Relaxed structures from a DFT study of the aqueous cleavage of the Si-O bond of Si(OSiH3)(CH3)2-OSiH3 (a cluster model of a low-k organosilicate) by H3PO4; 3 further explicit waters

They can include metastable forms and fragments. Learned potentials proposed many of the starting structures.

The reactants' complex (2 C, 21 H, 9 O, 1 P and 3 Si atoms, singlet), relaxed in B3LYP-D4 in a continuum of water:
36
pbc="F F F"
C 1.319 -1.831 -1.88
Si 1.806 -0.818 -0.415
C 3.554 -1.056 0.139
O 0.777 -1.143 0.854
Si 0.237 -2.47 1.691
O 1.533 0.783 -0.762
Si 2.133 2.271 -0.342
O -2.329 -0.908 -0.943
P -3.506 -0.526 0.024
O -3.986 0.927 -0.366
O -2.917 -0.45 1.488
O -4.618 -1.496 -0.03
O -2.028 2.667 -0.078
O -0.745 1.045 1.725
O -0.996 1.007 -2.03
H 0.27 -1.648 -2.159
H 1.433 -2.905 -1.656
H 1.958 -1.593 -2.745
H 4.257 -0.801 -0.67
H 3.725 -2.108 0.421
H 3.784 -0.426 1.014
H -0.783 -3.19 0.895
H -0.351 -1.987 2.958
H 1.378 -3.375 1.968
H 1.154 3.283 -0.793
H 2.313 2.349 1.127
H 3.436 2.488 -1.012
H -0.483 1.298 2.624
H -3.302 1.658 -0.25
H -2.117 0.144 1.617
H -2.153 3.602 0.145
H -1.485 2.265 0.639
H -0.076 0.393 1.421
H -1.339 1.776 -1.523
H -0.07 0.922 -1.722
H -1.787 -0.149 -1.371

The products' complex (2 C, 21 H, 9 O, 1 P and 3 Si atoms, singlet), relaxed in B3LYP-D4 in a continuum of water:
36
pbc="F F F"
C -1.197 -1.862 0.659
Si -1.749 -0.135 0.324
C -3.565 0.066 0.061
O -1.222 0.839 1.532
Si -1.076 2.357 2.138
O 2.268 0.792 1.208
Si 2.366 0.062 2.688
O 1.373 -0.332 -1.014
P 0.362 0.439 -1.804
O 0.122 -0.098 -3.248
O 0.747 1.926 -2.057
O -1.037 0.435 -1.095
O -0.428 -2.603 -3.286
O 1.462 -3.056 -1.39
O 2.013 3.103 -0.173
H -0.118 -1.902 0.866
H -1.735 -2.261 1.533
H -1.411 -2.511 -0.205
H -3.91 -0.568 -0.772
H -3.815 1.113 -0.174
H -4.116 -0.227 0.969
H -2.338 2.752 2.81
H 0.03 2.365 3.122
H -0.781 3.321 1.05
H 2.822 1.104 3.636
H 3.349 -1.052 2.661
H 1.056 -0.478 3.122
H 1.235 2.417 -1.291
H -0.123 -1.096 -3.313
H 1.936 0.287 0.415
H 0.263 -2.92 -2.646
H -0.226 -3.035 -4.13
H 1.512 -2.089 -1.199
H 2.329 -3.287 -1.757
H 2.143 2.373 0.484
H 1.457 3.761 0.273

A reactant or product on its own (2 C, 11 H, 5 O, 1 P and 2 Si atoms, singlet), relaxed in B3LYP-D4 in a continuum of water:
21
pbc="F F F"
C 2.397 -1.111 0.68
Si 0.888 -0.44 -0.132
C 0.808 -0.654 -1.963
O 0.668 1.127 0.294
Si -0.07 2.565 -0.02
O -0.412 -1.296 0.546
P -1.938 -1.12 0.776
O -2.132 -0.467 2.207
O -2.295 -0.007 -0.298
O -2.723 -2.361 0.7
H 3.295 -0.598 0.298
H 2.353 -0.969 1.772
H 2.5 -2.188 0.471
H -0.143 -0.272 -2.366
H 1.635 -0.111 -2.447
H 0.894 -1.72 -2.228
H -0.597 2.589 -1.405
H 0.934 3.642 0.148
H -1.177 2.769 0.943
H -3.232 0.254 -0.341
H -1.654 0.367 2.365
